Relaxed structures: Fm-3m Rb2Se(111) on Fm-3m Li2Se(111)

4 cells of Rb2Se(111) on 7 of Li2Se(111), with [01-1] along [2-31]; the film is strained by −1.5% and −1.5% in the plane and +1.4% along its normal. The learned potential PET-MAD placed the film on the substrate, for up to three pairs of terminations. DFT then relaxed up to 6 Å on each side of the interface, with the rest of the substrate held and the rest of the film rigid, and the same atoms of each slab alone.

The strained slab of Fm-3m Rb2Se(111) alone (32 Rb and 16 Se atoms), relaxed in r2SCAN+rVV10:
48
Lattice="-2.105 10.9381 0 -8.4201 -7.292 0 0 0 30.24" pbc="T T F"
Rb -7.354 -0.631 6.892
Rb -3.144 3.015 6.892
Rb -8.407 4.838 6.892
Rb -4.197 8.484 6.892
Se -8.407 -3.67 8.084
Se -4.197 -0.024 8.084
Se -9.459 1.799 8.084
Se -5.249 5.445 8.084
Rb -5.248 -3.062 9.315
Rb -1.038 0.584 9.315
Rb -6.301 2.407 9.315
Rb -2.091 6.053 9.315
Rb -8.401 -3.67 11.593
Rb -4.191 -0.024 11.593
Rb -9.453 1.798 11.593
Rb -5.243 5.445 11.593
Se -5.243 -3.065 12.786
Se -1.033 0.581 12.786
Se -6.296 2.404 12.786
Se -2.086 6.05 12.786
Rb -7.347 -0.635 13.981
Rb -3.137 3.011 13.981
Rb -8.399 4.834 13.981
Rb -4.189 8.48 13.981
Rb -5.243 -3.063 16.273
Rb -1.033 0.583 16.273
Rb -6.296 2.406 16.273
Rb -2.086 6.052 16.273
Se -7.348 -0.634 17.465
Se -3.138 3.012 17.465
Se -8.401 4.835 17.465
Se -4.191 8.481 17.465
Rb -8.399 -3.673 18.66
Rb -4.189 -0.027 18.66
Rb -9.452 1.796 18.66
Rb -5.242 5.442 18.66
Rb -7.353 -0.63 20.935
Rb -3.142 3.016 20.935
Rb -8.405 4.839 20.935
Rb -4.195 8.485 20.935
Se -8.411 -3.669 22.183
Se -4.201 -0.023 22.183
Se -9.463 1.8 22.183
Se -5.253 5.447 22.183
Rb -5.247 -3.065 23.418
Rb -1.037 0.581 23.418
Rb -6.3 2.404 23.418
Rb -2.09 6.05 23.418
